Relaxed structures from a DFT study of the reaction AsH3(g) → AsH2* + H* (dissociative adsorption; AsH2 goes to the Ga atom and H to the As atom) at two bonded surface atoms (bare Ga and bare As) on clean GaAs(110)

They can include metastable forms and reference structures, such as a clean host or a free molecule. Learned potentials proposed many of the starting structures, and made any amorphous part.

A slab (As31Ga30H15), relaxed in r2SCAN+rVV10 with the first 24 atoms held:
76
Lattice="11.9806 0 0 0 11.2954 0 0 0 25" pbc="T T F"
H 0 0.529 6.033
H 3.994 0.529 6.033
H 7.987 0.529 6.033
H 1.997 3.73 6
H 5.99 3.73 6
H 9.984 3.73 6
H 0 6.176 6.033
H 3.994 6.176 6.033
H 7.987 6.176 6.033
H 1.997 9.378 6
H 5.99 9.378 6
H 9.984 9.378 6
As 0 1.412 7.282
As 3.994 1.412 7.282
As 7.987 1.412 7.282
Ga 1.997 2.824 7.282
Ga 5.99 2.824 7.282
Ga 9.984 2.824 7.282
As 0 7.06 7.282
As 3.994 7.06 7.282
As 7.987 7.06 7.282
Ga 1.997 8.472 7.282
Ga 5.99 8.472 7.282
Ga 9.984 8.472 7.282
Ga 0 5.571 9.24
Ga 3.997 5.572 9.24
Ga 7.984 5.571 9.241
Ga 0 11.223 9.243
Ga 3.993 11.223 9.244
Ga 7.988 11.223 9.245
As 1.998 4.162 9.293
As 5.99 4.156 9.294
As 9.983 4.161 9.292
As 1.997 9.81 9.291
As 5.99 9.812 9.291
As 9.985 9.81 9.291
As 0.002 1.318 11.268
As 3.993 1.318 11.268
As 7.988 1.319 11.269
Ga 1.998 2.741 11.262
Ga 5.991 2.738 11.267
Ga 9.984 2.739 11.262
As 3.995 6.965 11.263
As 7.986 6.963 11.265
As 11.979 6.958 11.266
Ga 1.994 8.379 11.253
Ga 5.992 8.39 11.258
Ga 9.984 8.383 11.256
As 1.999 9.815 13.243
As 5.994 9.838 13.246
As 9.98 9.825 13.245
As 2.002 4.17 13.264
As 5.99 4.156 13.254
As 9.981 4.17 13.262
Ga 0.001 5.585 13.328
Ga 4.008 5.586 13.318
Ga 7.975 5.585 13.323
Ga 0.001 11.233 13.325
Ga 3.988 11.247 13.331
Ga 7.989 11.261 13.344
Ga 1.995 2.327 14.825
Ga 9.978 2.334 14.829
Ga 1.995 7.991 14.813
Ga 6.002 8.009 14.805
Ga 10.002 8 14.81
Ga 5.977 2.473 15.003
As 3.982 1.132 15.477
As 11.976 1.142 15.482
As 7.983 1.155 15.491
As 0.005 6.796 15.487
As 4.006 6.815 15.468
As 7.998 6.82 15.47
As 5.804 3.819 17.251
H 4.456 4.285 17.716
H 6.619 5.011 17.671
H 6.124 2.912 18.409

A slab (As31Ga30H15), relaxed in r2SCAN+rVV10 with the first 24 atoms held:
76
Lattice="11.9806 0 0 0 11.2954 0 0 0 25" pbc="T T F"
H 0 0.529 6.033
H 3.994 0.529 6.033
H 7.987 0.529 6.033
H 1.997 3.73 6
H 5.99 3.73 6
H 9.984 3.73 6
H 0 6.176 6.033
H 3.994 6.176 6.033
H 7.987 6.176 6.033
H 1.997 9.378 6
H 5.99 9.378 6
H 9.984 9.378 6
As 0 1.412 7.282
As 3.994 1.412 7.282
As 7.987 1.412 7.282
Ga 1.997 2.824 7.282
Ga 5.99 2.824 7.282
Ga 9.984 2.824 7.282
As 0 7.06 7.282
As 3.994 7.06 7.282
As 7.987 7.06 7.282
Ga 1.997 8.472 7.282
Ga 5.99 8.472 7.282
Ga 9.984 8.472 7.282
Ga 0.001 5.571 9.241
Ga 3.997 5.571 9.24
Ga 7.983 5.571 9.24
Ga 0 11.222 9.243
Ga 3.992 11.224 9.245
Ga 7.988 11.223 9.243
As 1.998 4.161 9.293
As 5.99 4.156 9.294
As 9.983 4.162 9.293
As 1.996 9.809 9.292
As 5.99 9.811 9.291
As 9.985 9.809 9.291
As 3.992 1.318 11.271
As 7.987 1.317 11.267
As 11.979 1.318 11.268
Ga 1.996 2.74 11.263
Ga 5.989 2.736 11.266
Ga 9.982 2.74 11.262
As 0.003 6.959 11.267
As 3.995 6.963 11.265
As 7.986 6.966 11.262
Ga 1.998 8.384 11.257
Ga 5.989 8.39 11.259
Ga 9.988 8.38 11.253
As 2.002 9.826 13.246
As 5.987 9.837 13.248
As 9.981 9.814 13.244
As 2 4.17 13.263
As 5.992 4.155 13.251
As 9.979 4.169 13.264
Ga 4.005 5.584 13.324
Ga 7.973 5.586 13.315
Ga 11.979 5.585 13.329
Ga -0.001 11.233 13.325
Ga 7.992 11.246 13.331
Ga 3.992 11.263 13.348
Ga 2.006 2.334 14.831
Ga 9.988 2.326 14.825
Ga 1.977 8 14.81
Ga 5.979 8.007 14.806
Ga 9.986 7.99 14.813
Ga 6.009 2.478 15.005
As 0.007 1.142 15.482
As 8 1.131 15.475
As 4.003 1.16 15.495
As 3.981 6.82 15.469
As 7.974 6.813 15.467
As 11.974 6.795 15.489
As 6.21 3.859 17.239
H 5.528 5.152 17.587
H 7.587 4.174 17.747
H 5.742 3.041 18.413

A slab (As31Ga30H15), relaxed in r2SCAN+rVV10 with the first 24 atoms held:
76
Lattice="11.9806 0 0 0 11.2954 0 0 0 25" pbc="T T F"
H 0 0.529 6.033
H 3.994 0.529 6.033
H 7.987 0.529 6.033
H 1.997 3.73 6
H 5.99 3.73 6
H 9.984 3.73 6
H 0 6.176 6.033
H 3.994 6.176 6.033
H 7.987 6.176 6.033
H 1.997 9.378 6
H 5.99 9.378 6
H 9.984 9.378 6
As 0 1.412 7.282
As 3.994 1.412 7.282
As 7.987 1.412 7.282
Ga 1.997 2.824 7.282
Ga 5.99 2.824 7.282
Ga 9.984 2.824 7.282
As 0 7.06 7.282
As 3.994 7.06 7.282
As 7.987 7.06 7.282
Ga 1.997 8.472 7.282
Ga 5.99 8.472 7.282
Ga 9.984 8.472 7.282
Ga 0 5.573 9.242
Ga 3.995 5.573 9.242
Ga 7.986 5.573 9.243
Ga 0 11.222 9.243
Ga 3.993 11.222 9.243
Ga 7.988 11.222 9.242
As 1.997 4.162 9.292
As 5.99 4.16 9.291
As 9.983 4.161 9.293
As 1.996 9.809 9.292
As 5.99 9.81 9.292
As 9.984 9.809 9.292
As 0 1.318 11.267
As 3.992 1.317 11.268
As 7.988 1.316 11.266
Ga 1.997 2.74 11.26
Ga 5.991 2.736 11.257
Ga 9.983 2.74 11.262
As 0.001 6.96 11.267
As 3.994 6.963 11.268
As 7.986 6.963 11.269
Ga 1.997 8.384 11.258
Ga 5.99 8.387 11.26
Ga 9.986 8.382 11.257
As 5.99 4.165 13.247
As 5.988 9.829 13.25
As 9.985 9.82 13.247
As 1.998 4.171 13.258
As 9.981 4.171 13.261
Ga 0 5.59 13.332
Ga 3.998 5.59 13.332
Ga 7.981 5.591 13.333
As 1.998 9.821 13.25
Ga 0.001 11.24 13.33
Ga 3.989 11.25 13.337
Ga 7.99 11.241 13.33
Ga 1.997 2.34 14.828
Ga 9.983 2.336 14.827
Ga 1.994 7.991 14.816
Ga 5.987 7.999 14.815
Ga 9.99 7.994 14.816
Ga 5.989 2.382 14.884
As 0 1.148 15.488
As 3.989 1.15 15.492
As 7.991 1.139 15.48
As 0 6.8 15.488
As 3.993 6.806 15.485
As 7.986 6.816 15.483
H 6.251 3.969 16.35
As 6.58 3.941 17.854
H 5.873 2.607 18.038
H 5.302 4.705 18.155
